Relaxed surfaces of CsAl2SbTe2 (P-4m2)

Miller indices refer to the conventional cell with roughly a = 4.3 Å, c = 10.4 Å. A slab's termination, or an adsorbate's site, needn't be the most stable one. Unless it was free, the lattice is the bulk crystal's, which may come from another functional.

A (001) slab (4 Al, 2 Cs, 2 Sb and 4 Te atoms), relaxed in r2SCAN+rVV10:
12
Lattice="6.007 0 0 0 6.007 0 0 0 27.1629" pbc="T T F"
Cs 0 0 8.416
Te 3.004 0 10.435
Te 0 3.004 10.435
Al 4.469 1.538 12.012
Al 1.538 4.469 12.012
Sb 0 0 13.525
Sb 3.004 3.004 13.638
Al 1.465 1.465 15.151
Al 4.542 4.542 15.151
Te 3.004 0 16.728
Te 0 3.004 16.728
Cs 3.004 3.004 18.747

A (114) slab (12 Al, 6 Cs, 6 Sb and 12 Te atoms), relaxed in r2SCAN+rVV10:
36
Lattice="6.007 0 0 0 16.1434 0 0 0 26.9799" pbc="T T F"
Te 0.249 3.003 7.99
Sb 0.137 7.277 7.98
Cs 0.028 15.372 8.199
Te 5.647 11.58 8.559
Al 4.976 5.098 8.758
Al 4.766 9.286 8.961
Te 3.081 0.62 10.077
Al 1.55 2.743 10.254
Al 1.342 7.058 10.382
Cs 2.782 12.939 10.43
Sb 2.98 4.949 10.454
Te 2.817 9.221 10.672
Te 5.96 14.59 12.15
Al 4.457 0.586 12.334
Sb 6.004 2.723 12.434
Cs 5.889 10.856 12.519
Al 4.455 4.862 12.653
Te 5.963 7.02 12.664
Te 2.959 12.352 14.316
Al 1.451 14.51 14.327
Sb 3.001 0.506 14.546
Cs 2.885 8.516 14.461
Al 1.454 2.643 14.645
Te 2.957 4.782 14.83
Te 5.821 10.151 16.308
Cs 5.785 6.433 16.549
Sb 5.983 14.423 16.526
Al 4.346 12.314 16.598
Al 4.553 0.486 16.725
Te 0.078 2.609 16.903
Al 1.763 10.086 18.018
Al 1.973 14.274 18.222
Te 2.643 7.792 18.421
Cs 3.031 4 18.781
Te 3.252 0.226 18.99
Sb 3.14 12.095 19

A (001) slab (8 Al, 4 Cs, 4 Sb and 8 Te atoms), relaxed in r2SCAN+rVV10 with the first 14 atoms held:
24
Lattice="6.007 0 0 0 6.007 0 0 0 37.9459" pbc="T T F"
Sb 0 0 13.581
Sb 3.004 3.004 13.581
Al 1.502 1.502 15.112
Al 4.505 4.505 15.112
Te 3.004 0 16.659
Te 0 3.004 16.659
Cs 0 0 18.973
Cs 3.004 3.004 18.973
Te 3.004 0 21.286
Te 0 3.004 21.286
Al 4.505 1.502 22.834
Al 1.502 4.505 22.834
Sb 0 0 24.364
Sb 3.004 3.004 24.364
Cs 0 0 8.41
Te 3.004 0 10.433
Te 0 3.004 10.433
Al 4.494 1.513 12.009
Al 1.513 4.494 12.009
Al 1.49 1.49 25.937
Al 4.517 4.517 25.937
Te 3.004 0 27.513
Te 0 3.004 27.513
Cs 3.004 3.004 29.536
